Relaxed structures from a DFT study of B on Ge's site at the coherent twin boundary on (111) in Ge (Fd-3m)

They can include metastable forms, forms that only their symmetry keeps from distorting, and reference structures, such as a clean host or a free molecule. Many lattices were held, and may come from another functional. Learned potentials proposed many of the starting structures, and made any amorphous part.

A periodic cell with the fault and a point defect at one site (1 B and 239 Ge atoms, charge -1), relaxed in r2SCAN:
240
Lattice="12.0491 -6.9566 0 0 13.9131 0 0 0 32.8123" pbc="T T T"
Ge 10.038 -3.491 0.004
Ge 4.007 0.01 0.004
Ge 8.033 0.001 -0.001
Ge 2.012 3.466 0.004
Ge 10.054 3.483 0.004
Ge 4.017 6.957 -0.002
Ge 8.043 6.967 0.004
Ge 1.995 10.439 0.004
Ge 0 0.001 0.297
B 0 -0.001 2.449
Ge 6.02 -3.476 2.455
Ge 10.092 -3.545 2.46
Ge 3.933 -0.011 2.46
Ge 8.033 0 2.456
Ge 1.958 3.411 2.46
Ge 6.03 3.481 2.455
Ge 10.074 3.555 2.46
Ge 8.116 6.946 2.46
Ge 0 6.951 2.455
Ge 4.016 6.956 2.455
Ge 1.977 10.512 2.46
Ge 8.039 -4.64 3.248
Ge 1.763 -1.017 3.162
Ge 0.001 2.034 3.162
Ge 4.013 2.317 3.248
Ge 10.288 5.939 3.161
Ge 0.001 9.281 3.248
Ge 10.05 -1.201 3.254
Ge 5.985 -1.146 3.254
Ge 8.066 2.347 3.254
Ge 2 5.755 3.254
Ge 6.066 5.811 3.254
Ge 3.986 9.303 3.254
Ge 1.975 -1.141 5.637
Ge 0 2.279 5.637
Ge 10.074 5.815 5.637
Ge 8.042 -4.643 5.706
Ge 6.019 -1.159 5.709
Ge 10.043 -1.166 5.708
Ge 4.008 2.313 5.706
Ge 8.037 2.322 5.708
Ge 2.006 5.791 5.708
Ge 6.03 5.798 5.708
Ge 0 9.285 5.706
Ge 4.013 9.279 5.708
Ge 10.054 -5.805 6.526
Ge 3.986 -2.301 6.491
Ge 8.03 -2.323 6.525
Ge 1.997 1.152 6.526
Ge 6.024 1.164 6.525
Ge 10.047 1.158 6.525
Ge 0.001 4.601 6.491
Ge 4.021 4.634 6.525
Ge 8.065 4.656 6.491
Ge 2.004 8.114 6.525
Ge 6.028 8.121 6.525
Ge 0.001 11.608 6.526
Ge 10.044 -5.798 9.005
Ge 4.004 -2.311 8.981
Ge 8.031 -2.319 9.005
Ge 2.008 1.158 9.005
Ge 6.027 1.162 9.005
Ge 10.044 1.157 9.005
Ge 0.001 4.622 8.981
Ge 4.02 4.637 9.005
Ge 8.048 4.646 8.981
Ge 2.008 8.113 9.005
Ge 6.025 8.118 9.005
Ge 0.001 11.595 9.005
Ge 8.034 -4.639 9.829
Ge 2.005 -1.158 9.832
Ge 6.017 -1.161 9.82
Ge 10.046 -1.166 9.821
Ge 0 2.314 9.832
Ge 4.016 2.318 9.83
Ge 8.036 2.326 9.82
Ge 2.003 5.79 9.821
Ge 6.033 5.795 9.82
Ge 10.045 5.798 9.832
Ge 0 9.276 9.829
Ge 4.014 9.282 9.82
Ge 8.034 -4.637 12.287
Ge 2.01 -1.159 12.289
Ge 6.023 -1.16 12.28
Ge 10.045 -1.161 12.28
Ge 0.002 2.319 12.289
Ge 4.018 2.319 12.287
Ge 8.035 2.323 12.28
Ge 2.007 5.795 12.28
Ge 6.029 5.796 12.28
Ge 10.042 5.797 12.289
Ge 0.001 9.276 12.287
Ge 4.017 9.279 12.28
Ge 6.025 -3.478 13.108
Ge 10.042 -3.478 13.109
Ge 0.001 0 13.11
Ge 4.017 0 13.109
Ge 8.034 0 13.098
Ge 2.009 3.478 13.109
Ge 6.026 3.478 13.108
Ge 10.042 3.478 13.109
Ge 0.001 6.956 13.108
Ge 4.017 6.956 13.098
Ge 8.033 6.956 13.109
Ge 2.009 10.434 13.109
Ge 6.025 -3.477 15.569
Ge 10.042 -3.477 15.57
Ge 0.001 0.001 15.57
Ge 4.018 0.001 15.57
Ge 8.034 0.001 15.562
Ge 2.009 3.479 15.57
Ge 6.026 3.479 15.569
Ge 10.042 3.478 15.57
Ge 0.001 6.957 15.569
Ge 4.017 6.957 15.562
Ge 8.033 6.957 15.57
Ge 2.01 10.435 15.57
Ge 10.041 -5.797 16.393
Ge 4.017 -2.319 16.393
Ge 8.033 -2.317 16.391
Ge 2.009 1.16 16.393
Ge 6.026 1.159 16.392
Ge 10.04 1.159 16.392
Ge 0 4.638 16.393
Ge 4.017 4.639 16.392
Ge 8.033 4.638 16.393
Ge 2.01 8.115 16.391
Ge 6.024 8.116 16.391
Ge 0 11.594 16.393
Ge 10.041 -5.796 18.853
Ge 4.017 -2.318 18.854
Ge 8.033 -2.317 18.854
Ge 2.009 1.16 18.854
Ge 6.026 1.16 18.854
Ge 10.04 1.16 18.854
Ge 0 4.639 18.854
Ge 4.017 4.64 18.854
Ge 8.033 4.638 18.854
Ge 2.01 8.116 18.854
Ge 6.024 8.116 18.854
Ge 0.001 11.595 18.853
Ge 8.032 -4.637 19.675
Ge 2.008 -1.159 19.676
Ge 6.024 -1.16 19.678
Ge 10.041 -1.159 19.678
Ge 0 2.319 19.676
Ge 4.016 2.319 19.675
Ge 8.032 2.32 19.678
Ge 2.008 5.797 19.678
Ge 6.025 5.797 19.678
Ge 10.041 5.797 19.676
Ge 0 9.275 19.675
Ge 4.017 9.276 19.678
Ge 8.034 -4.637 22.133
Ge 2.009 -1.158 22.134
Ge 6.025 -1.159 22.137
Ge 10.043 -1.158 22.137
Ge 0.001 2.32 22.134
Ge 4.017 2.32 22.133
Ge 8.033 2.321 22.137
Ge 2.008 5.799 22.137
Ge 6.025 5.797 22.137
Ge 10.042 5.798 22.134
Ge 0.001 9.277 22.133
Ge 4.018 9.277 22.137
Ge 6.027 -3.479 22.965
Ge 10.041 -3.479 22.962
Ge 0 0.001 22.96
Ge 4.015 0.001 22.962
Ge 8.033 0.001 22.961
Ge 2.008 3.478 22.962
Ge 6.022 3.477 22.965
Ge 10.041 3.479 22.961
Ge 0 6.96 22.965
Ge 4.016 6.957 22.961
Ge 8.033 6.958 22.961
Ge 2.007 10.436 22.961
Ge 6.03 -3.481 25.449
Ge 10.042 -3.479 25.444
Ge 0 0 25.44
Ge 4.014 0 25.444
Ge 8.032 0.001 25.441
Ge 2.007 3.477 25.444
Ge 6.018 3.476 25.449
Ge 10.041 3.481 25.443
Ge 0 6.964 25.449
Ge 4.016 6.957 25.441
Ge 8.034 6.957 25.443
Ge 2.007 10.437 25.443
Ge 8.041 -4.641 26.281
Ge 2.007 -1.157 26.27
Ge 6.025 -1.159 26.266
Ge 10.042 -1.158 26.266
Ge 0.001 2.318 26.27
Ge 4.009 2.315 26.282
Ge 8.033 2.32 26.266
Ge 2.008 5.798 26.266
Ge 6.025 5.798 26.266
Ge 10.043 5.799 26.27
Ge 0 9.286 26.281
Ge 4.017 9.277 26.266
Ge 8.049 -4.647 28.746
Ge 2.003 -1.156 28.729
Ge 6.023 -1.161 28.723
Ge 10.042 -1.159 28.723
Ge -0.001 2.314 28.729
Ge 3.998 2.309 28.746
Ge 8.031 2.32 28.723
Ge 2.006 5.798 28.723
Ge 6.024 5.796 28.723
Ge 10.045 5.8 28.729
Ge -0.001 9.295 28.746
Ge 4.017 9.277 28.723
Ge 4.014 -2.316 29.543
Ge 8.034 -2.319 29.542
Ge 6.023 1.16 29.542
Ge 10.041 1.162 29.542
Ge 0 4.635 29.543
Ge 4.015 4.638 29.542
Ge 8.035 4.64 29.543
Ge 2.008 8.118 29.542
Ge 6.026 8.116 29.542
Ge 10.062 -5.808 29.584
Ge 1.987 1.148 29.585
Ge 0 11.619 29.585
Ge 4.006 -2.313 32.002
Ge 8.035 -2.321 32
Ge 6.021 1.159 32
Ge 10.042 1.163 32
Ge 0 4.627 32.002
Ge 4.014 4.636 32
Ge 8.042 4.643 32.002
Ge 2.007 8.119 32
Ge 6.028 8.116 32
Ge 10.094 -5.828 32.056
Ge 1.955 1.129 32.057
Ge 0 11.656 32.057
Ge 6.019 -3.474 32.808
Ge 6.031 3.482 32.808
Ge 0 6.95 32.808

A periodic cell with the fault and a point defect at one site (1 B and 239 Ge atoms, charge -1), relaxed in r2SCAN:
240
Lattice="12.0491 -6.9566 0 0 13.9131 0 0 0 32.8123" pbc="T T T"
Ge 0 0 2.142
Ge 6.031 -3.482 2.443
Ge 10.055 -3.482 2.434
Ge 4.007 -0.01 2.434
Ge 8.033 0 2.441
Ge 1.995 3.475 2.434
Ge 6.02 3.475 2.443
Ge 10.038 3.492 2.434
Ge 8.043 6.947 2.434
Ge 0 6.963 2.443
Ge 4.017 6.956 2.441
Ge 2.012 10.448 2.434
Ge 8.044 -4.643 3.248
Ge 1.956 -1.128 3.195
Ge 0.001 2.258 3.195
Ge 4.008 2.314 3.248
Ge 10.095 5.828 3.195
Ge 0.001 9.287 3.248
Ge 6.022 -1.158 3.251
Ge 10.043 -1.162 3.251
Ge 8.037 2.322 3.251
Ge 2.008 5.794 3.251
Ge 6.029 5.799 3.251
Ge 4.015 9.278 3.251
Ge 8.035 -4.639 5.705
Ge 6.022 -1.158 5.706
Ge 10.04 -1.161 5.706
Ge 1.987 -1.147 5.665
Ge 0 2.295 5.665
Ge 4.013 2.317 5.705
Ge 8.034 2.32 5.706
Ge 2.008 5.795 5.707
Ge 6.026 5.798 5.706
Ge 10.061 5.809 5.665
Ge 0 9.279 5.705
Ge 4.014 9.276 5.706
Ge 10.046 -5.799 6.524
Ge 4 -2.308 6.506
Ge 8.031 -2.32 6.53
Ge 2.004 1.158 6.524
Ge 6.024 1.162 6.53
Ge 10.044 1.159 6.53
Ge 0 4.619 6.506
Ge 4.019 4.636 6.53
Ge 8.05 4.648 6.506
Ge 2.006 8.116 6.53
Ge 6.026 8.119 6.53
Ge 0 11.6 6.524
Ge 10.043 -5.797 9.005
Ge 4.009 -2.314 8.993
Ge 8.031 -2.318 9.009
Ge 2.006 1.159 9.005
Ge 6.025 1.161 9.009
Ge 10.042 1.159 9.009
Ge 0 4.63 8.993
Ge 4.018 4.638 9.009
Ge 8.04 4.643 8.993
Ge 2.007 8.116 9.009
Ge 6.024 8.118 9.009
Ge 0 11.597 9.005
Ge 8.033 -4.638 9.833
Ge 2.006 -1.158 9.833
Ge 6.019 -1.16 9.829
Ge 10.043 -1.163 9.829
Ge -0.001 2.317 9.833
Ge 4.014 2.318 9.833
Ge 8.033 2.324 9.829
Ge 2.004 5.794 9.829
Ge 6.028 5.796 9.829
Ge 10.042 5.798 9.833
Ge -0.001 9.277 9.833
Ge 4.014 9.28 9.829
Ge 8.033 -4.637 12.291
Ge 2.008 -1.158 12.291
Ge 6.022 -1.16 12.288
Ge 10.043 -1.16 12.288
Ge 0 2.32 12.291
Ge 4.016 2.319 12.291
Ge 8.033 2.322 12.288
Ge 2.006 5.797 12.288
Ge 6.027 5.797 12.288
Ge 10.041 5.798 12.291
Ge 0 9.277 12.291
Ge 4.016 9.279 12.288
Ge 6.024 -3.478 13.113
Ge 10.04 -3.478 13.113
Ge -0.001 0.001 13.113
Ge 4.015 0 13.113
Ge 8.032 0 13.106
Ge 2.007 3.479 13.113
Ge 6.024 3.479 13.113
Ge 10.04 3.479 13.113
Ge -0.001 6.957 13.113
Ge 4.016 6.957 13.106
Ge 8.032 6.957 13.113
Ge 2.007 10.436 13.113
Ge 6.025 -3.478 15.574
Ge 10.041 -3.477 15.574
Ge 0 0 15.574
Ge 4.017 0 15.574
Ge 8.033 0 15.569
Ge 2.008 3.479 15.574
Ge 6.024 3.478 15.574
Ge 10.041 3.479 15.574
Ge 0 6.958 15.574
Ge 4.016 6.957 15.569
Ge 8.033 6.957 15.574
Ge 2.009 10.435 15.574
Ge 10.04 -5.797 16.396
Ge 4.016 -2.319 16.397
Ge 8.033 -2.318 16.397
Ge 2.008 1.159 16.397
Ge 6.025 1.159 16.397
Ge 10.039 1.159 16.397
Ge -0.001 4.638 16.397
Ge 4.015 4.639 16.397
Ge 8.032 4.637 16.397
Ge 2.009 8.116 16.397
Ge 6.023 8.115 16.397
Ge -0.001 11.594 16.397
Ge 10.041 -5.797 18.858
Ge 4.017 -2.319 18.858
Ge 8.034 -2.318 18.859
Ge 2.008 1.159 18.858
Ge 6.025 1.158 18.859
Ge 10.04 1.16 18.859
Ge 0 4.639 18.858
Ge 4.016 4.639 18.859
Ge 8.032 4.637 18.858
Ge 2.009 8.116 18.859
Ge 6.024 8.115 18.859
Ge 0 11.595 18.858
Ge 8.032 -4.638 19.679
Ge 2.008 -1.16 19.68
Ge 6.024 -1.161 19.683
Ge 10.041 -1.159 19.682
Ge -0.001 2.319 19.68
Ge 4.016 2.318 19.679
Ge 8.031 2.319 19.683
Ge 2.007 5.798 19.682
Ge 6.024 5.795 19.683
Ge 10.04 5.796 19.68
Ge -0.001 9.275 19.679
Ge 4.017 9.275 19.683
Ge 8.035 -4.639 22.137
Ge 2.01 -1.16 22.138
Ge 6.026 -1.162 22.142
Ge 10.044 -1.158 22.142
Ge 0.001 2.319 22.138
Ge 4.016 2.318 22.137
Ge 8.031 2.32 22.142
Ge 2.007 5.799 22.142
Ge 6.025 5.795 22.142
Ge 10.041 5.797 22.138
Ge 0.001 9.277 22.137
Ge 4.02 9.276 22.142
Ge 6.03 -3.482 22.972
Ge 10.041 -3.479 22.965
Ge 0 -0.001 22.961
Ge 4.017 0 22.965
Ge 8.033 0 22.964
Ge 2.008 3.478 22.965
Ge 6.02 3.475 22.972
Ge 10.041 3.478 22.965
Ge 0 6.962 22.972
Ge 4.016 6.956 22.964
Ge 8.033 6.956 22.965
Ge 2.008 10.434 22.965
Ge 10.043 -3.479 25.446
Ge 0 -0.001 25.44
Ge 4.015 -0.002 25.446
Ge 8.033 -0.001 25.445
Ge 2.006 3.477 25.446
Ge 10.041 3.48 25.446
Ge 4.017 6.956 25.445
Ge 8.035 6.954 25.446
Ge 2.009 10.436 25.446
Ge 6.036 -3.486 25.457
Ge 6.013 3.471 25.457
Ge 0 6.969 25.457
Ge 8.049 -4.646 26.292
Ge 2.008 -1.159 26.269
Ge 6.026 -1.162 26.269
Ge 10.043 -1.158 26.269
Ge 0.001 2.317 26.269
Ge 4.003 2.31 26.291
Ge 8.032 2.319 26.269
Ge 2.008 5.799 26.269
Ge 6.025 5.795 26.269
Ge 10.043 5.798 26.27
Ge 0.001 9.292 26.291
Ge 4.02 9.276 26.269
Ge 1.996 -1.153 28.725
Ge 6.024 -1.165 28.726
Ge 10.045 -1.159 28.726
Ge 0 2.304 28.725
Ge 8.03 2.321 28.726
Ge 2.004 5.798 28.726
Ge 6.025 5.792 28.726
Ge 10.053 5.803 28.725
Ge 4.02 9.277 28.726
Ge 8.065 -4.657 28.759
Ge 3.985 2.3 28.759
Ge 0 9.311 28.759
Ge 4.009 -2.315 29.541
Ge 8.038 -2.324 29.539
Ge 6.019 1.158 29.539
Ge 10.044 1.165 29.539
Ge 0.001 4.628 29.541
Ge 4.013 4.632 29.539
Ge 8.042 4.642 29.541
Ge 2.007 8.121 29.539
Ge 6.032 8.115 29.539
Ge 10.076 -5.817 29.612
Ge 1.976 1.139 29.612
Ge 0.001 11.633 29.611
Ge 4.012 -2.317 32.001
Ge 8.065 -2.347 31.996
Ge 5.985 1.145 31.996
Ge 10.05 1.201 31.996
Ge 0 4.632 32.001
Ge 3.985 4.609 31.996
Ge 8.037 4.64 32.001
Ge 6.066 8.102 31.996
Ge 2 8.157 31.996
Ge 10.289 -5.941 32.089
Ge 1.762 1.017 32.089
Ge 0 11.879 32.088
Ge 10.074 -3.556 32.791
Ge 6.03 -3.481 32.797
B 0.002 0 32.803
Ge 3.934 0.011 32.791
Ge 8.034 0 32.796
Ge 1.977 3.401 32.791
Ge 6.021 3.475 32.797
Ge 10.093 3.546 32.791
Ge 0.001 6.962 32.797
Ge 4.018 6.957 32.796
Ge 8.118 6.967 32.791
Ge 1.958 10.501 32.791
